Relaxed structures from a DFT study of SiH3SiH adsorbed on Si-terminated HfSi(210) (axes b < c < a)

They can include metastable forms and reference structures, such as a clean host or a free molecule. Learned potentials proposed many of the starting structures, and made any amorphous part.

A slab (H4Hf24Si26), relaxed in rev-vdW-DF2 with the first 20 atoms held:
54
Lattice="11.48 0 0 -4.7718 9.3161 0 0 0 22.5" pbc="T T F"
Si 0.788 1.233 6
Si 4.815 4.577 6
Si -1.598 5.891 6
Si 2.429 9.235 6
Hf 9.566 1.217 6.156
Hf 3.223 2.393 6.156
Hf 7.18 5.875 6.156
Hf 0.837 7.051 6.156
Hf 6.514 2.595 6.669
Hf 0.172 3.771 6.669
Hf 4.129 7.253 6.669
Hf -2.214 8.428 6.669
Si 4.923 0.411 6.825
Si 8.95 3.754 6.825
Si 2.537 5.069 6.825
Si 6.564 8.412 6.825
Si 2.329 3.303 8.543
Si 7.395 4.618 8.543
Si -0.057 7.961 8.543
Si 5.009 9.276 8.543
Hf 0.727 1.109 8.757
Hf 4.689 4.611 8.76
Hf -1.649 5.774 8.76
Hf 2.307 9.275 8.752
Hf 4.037 1.343 9.238
Hf 9.178 2.489 9.23
Hf 1.642 5.992 9.229
Si 0.074 3.767 9.344
Hf 6.799 7.151 9.26
Si 6.454 2.525 9.376
Si 4.068 7.18 9.357
Si -2.311 8.438 9.375
Hf 2.26 3.34 11.181
Hf 7.39 4.514 11.18
Hf -0.123 7.999 11.187
Hf 4.95 9.195 11.238
Si -0.145 2.115 11.3
Si -2.496 6.737 11.331
Si 2.559 7.949 11.283
Si 4.975 3.305 11.354
Hf -0.77 4.766 11.626
Hf 4.342 5.867 11.627
Hf 1.589 0.093 11.719
Hf 6.808 1.213 11.717
Si 9.084 2.632 12.001
Si 6.675 7.084 12.007
Si 4.004 1.194 12.068
Si 1.624 5.857 12.068
Si 6.45 8.901 13.552
H 7.084 0.878 13.673
Si 8.594 0.23 13.75
H 3.408 8.317 14.513
H 9.097 1.202 14.783
H 6.134 8.294 14.896

A slab (H4Hf24Si26), relaxed in rev-vdW-DF2 with the first 20 atoms held:
54
Lattice="11.48 0 0 -4.7718 9.3161 0 0 0 22.5" pbc="T T F"
Si 0.788 1.233 6
Si 4.815 4.577 6
Si -1.598 5.891 6
Si 2.429 9.235 6
Hf 9.566 1.217 6.156
Hf 3.223 2.393 6.156
Hf 7.18 5.875 6.156
Hf 0.837 7.051 6.156
Hf 6.514 2.595 6.669
Hf 0.172 3.771 6.669
Hf 4.129 7.253 6.669
Hf -2.214 8.428 6.669
Si 4.923 0.411 6.825
Si 8.95 3.754 6.825
Si 2.537 5.069 6.825
Si 6.564 8.412 6.825
Si 2.329 3.303 8.543
Si 7.395 4.618 8.543
Si -0.057 7.961 8.543
Si 5.009 9.276 8.543
Hf 0.726 1.12 8.732
Hf 4.681 4.613 8.745
Hf -1.642 5.76 8.761
Hf 2.291 9.271 8.757
Hf 9.182 2.48 9.241
Hf 1.643 5.991 9.234
Hf 6.788 7.146 9.224
Hf 4.032 1.355 9.255
Si 4.057 7.182 9.346
Si -2.312 8.447 9.333
Si 6.458 2.527 9.355
Si 0.081 3.75 9.36
Hf 2.243 3.318 11.182
Si -2.555 6.731 11.171
Hf 4.968 9.187 11.175
Si -0.16 2.07 11.346
Si 4.952 3.343 11.336
Hf 7.377 4.528 11.283
Hf -0.192 8.012 11.291
Si 2.549 7.974 11.347
Hf 6.722 1.244 11.626
Hf 4.329 5.905 11.617
Hf 1.602 0.082 11.66
Hf -0.811 4.727 11.683
Si 9.036 2.477 12.033
Si 1.624 5.817 12.019
Si 6.613 7.218 11.993
Si 3.99 1.264 12.071
H -0.248 7.619 13.227
Si -2.79 5.662 13.487
H -1.281 5.02 13.62
Si -1.815 7.881 13.628
H -3.029 8.98 13.596
H -1.435 8.29 15.023

A slab (H4Hf24Si26), relaxed in rev-vdW-DF2 with the first 20 atoms held:
54
Lattice="11.48 0 0 -4.7718 9.3161 0 0 0 22.5" pbc="T T F"
Si 0.788 1.233 6
Si 4.815 4.577 6
Si -1.598 5.891 6
Si 2.429 9.235 6
Hf 9.566 1.217 6.156
Hf 3.223 2.393 6.156
Hf 7.18 5.875 6.156
Hf 0.837 7.051 6.156
Hf 6.514 2.595 6.669
Hf 0.172 3.771 6.669
Hf 4.129 7.253 6.669
Hf -2.214 8.428 6.669
Si 4.923 0.411 6.825
Si 8.95 3.754 6.825
Si 2.537 5.069 6.825
Si 6.564 8.412 6.825
Si 2.329 3.303 8.543
Si 7.395 4.618 8.543
Si -0.057 7.961 8.543
Si 5.009 9.276 8.543
Hf 0.754 1.101 8.754
Hf 4.683 4.607 8.754
Hf -1.651 5.768 8.771
Hf 2.299 9.269 8.75
Hf 4.029 1.337 9.237
Hf 9.175 2.495 9.239
Hf 1.641 6.009 9.226
Hf 6.795 7.145 9.249
Si 4.064 7.181 9.346
Si 6.449 2.522 9.355
Si 0.083 3.776 9.367
Si -2.306 8.417 9.39
Si -0.201 2.014 11.161
Hf 2.259 3.339 11.211
Hf 7.373 4.525 11.188
Hf -0.143 7.984 11.185
Hf 4.962 9.157 11.185
Si 4.964 3.306 11.345
Si 2.558 7.979 11.342
Si -2.545 6.741 11.37
Hf 6.734 1.227 11.619
Hf 4.335 5.895 11.619
Hf 1.563 0.106 11.739
Hf -0.817 4.717 11.681
Si 4.022 1.162 12.036
Si 1.586 5.899 12.041
Si 6.636 7.17 12.046
Si 9.021 2.52 12.064
Si 0.535 3.043 13.325
H 2.125 3.224 13.275
H -3.408 9.127 13.77
Si 0.66 1.015 14.493
H 10.843 0.447 14.959
H 1.592 1.175 15.652

A slab (H4Hf24Si26), relaxed in rev-vdW-DF2 with the first 20 atoms held:
54
Lattice="11.48 0 0 -4.7718 9.3161 0 0 0 22.5" pbc="T T F"
Si 0.788 1.233 6
Si 4.815 4.577 6
Si -1.598 5.891 6
Si 2.429 9.235 6
Hf 9.566 1.217 6.156
Hf 3.223 2.393 6.156
Hf 7.18 5.875 6.156
Hf 0.837 7.051 6.156
Hf 6.514 2.595 6.669
Hf 0.172 3.771 6.669
Hf 4.129 7.253 6.669
Hf -2.214 8.428 6.669
Si 4.923 0.411 6.825
Si 8.95 3.754 6.825
Si 2.537 5.069 6.825
Si 6.564 8.412 6.825
Si 2.329 3.303 8.543
Si 7.395 4.618 8.543
Si -0.057 7.961 8.543
Si 5.009 9.276 8.543
Hf -1.639 5.75 8.745
Hf 0.731 1.111 8.755
Hf 4.687 4.617 8.752
Hf 2.293 9.27 8.761
Hf 4.036 1.355 9.231
Hf 1.642 5.995 9.236
Hf 6.782 7.158 9.213
Hf 9.182 2.488 9.252
Si -2.308 8.448 9.344
Si 6.458 2.531 9.365
Si 0.088 3.749 9.361
Si 4.058 7.182 9.351
Si -2.601 6.717 11.083
Hf 2.252 3.325 11.178
Hf 4.975 9.188 11.173
Si 4.952 3.324 11.343
Hf 7.389 4.508 11.312
Hf -0.163 7.981 11.26
Si -0.152 2.084 11.353
Si 2.56 7.968 11.357
Hf 6.726 1.241 11.637
Hf 4.338 5.895 11.619
Hf 1.566 0.066 11.658
Hf -0.807 4.764 11.672
Si 3.975 1.24 12.05
Si 9.049 2.462 12.038
Si 1.641 5.821 12.037
Si 6.609 7.235 12.005
H 7.369 4.731 13.322
Si -2.062 7.574 13.341
H -0.45 7.623 13.326
H -0.995 4.746 13.629
Si -2.582 5.205 13.669
H 8.778 4.785 15.1

A slab (H4Hf24Si26), relaxed in rev-vdW-DF2 with the first 20 atoms held:
54
Lattice="11.48 0 0 -4.7718 9.3161 0 0 0 22.5" pbc="T T F"
Si 0.788 1.233 6
Si 4.815 4.577 6
Si -1.598 5.891 6
Si 2.429 9.235 6
Hf 9.566 1.217 6.156
Hf 3.223 2.393 6.156
Hf 7.18 5.875 6.156
Hf 0.837 7.051 6.156
Hf 6.514 2.595 6.669
Hf 0.172 3.771 6.669
Hf 4.129 7.253 6.669
Hf -2.214 8.428 6.669
Si 4.923 0.411 6.825
Si 8.95 3.754 6.825
Si 2.537 5.069 6.825
Si 6.564 8.412 6.825
Si 2.329 3.303 8.543
Si 7.395 4.618 8.543
Si -0.057 7.961 8.543
Si 5.009 9.276 8.543
Hf 0.741 1.1 8.742
Hf 4.683 4.62 8.752
Hf -1.657 5.775 8.752
Hf 2.301 9.283 8.754
Hf 4.021 1.339 9.245
Hf 1.653 6.01 9.23
Hf 9.18 2.502 9.258
Si 0.074 3.788 9.347
Hf 6.801 7.144 9.251
Si 6.444 2.531 9.358
Si 4.074 7.193 9.36
Si -2.3 8.42 9.373
Si -0.166 2.092 11.137
Hf 2.218 3.342 11.185
Hf 7.338 4.554 11.169
Hf -0.137 8.009 11.192
Si 4.925 3.32 11.344
Si -2.52 6.736 11.349
Si 2.562 7.984 11.339
Hf 5.008 9.168 11.282
Hf 6.68 1.231 11.627
Hf 4.358 5.909 11.629
Hf 1.541 0.115 11.708
Hf -0.779 4.7 11.734
Si 8.939 2.566 12.035
Si 3.973 1.195 12.067
Si 1.61 5.886 12.056
Si 6.677 7.133 12.059
H 4.897 9.215 13.259
H 1.192 0.64 13.594
Si 11.036 0.701 13.722
Si -1.006 3.014 13.881
H 6.266 9.277 15.031
H 9.553 3.167 15.079
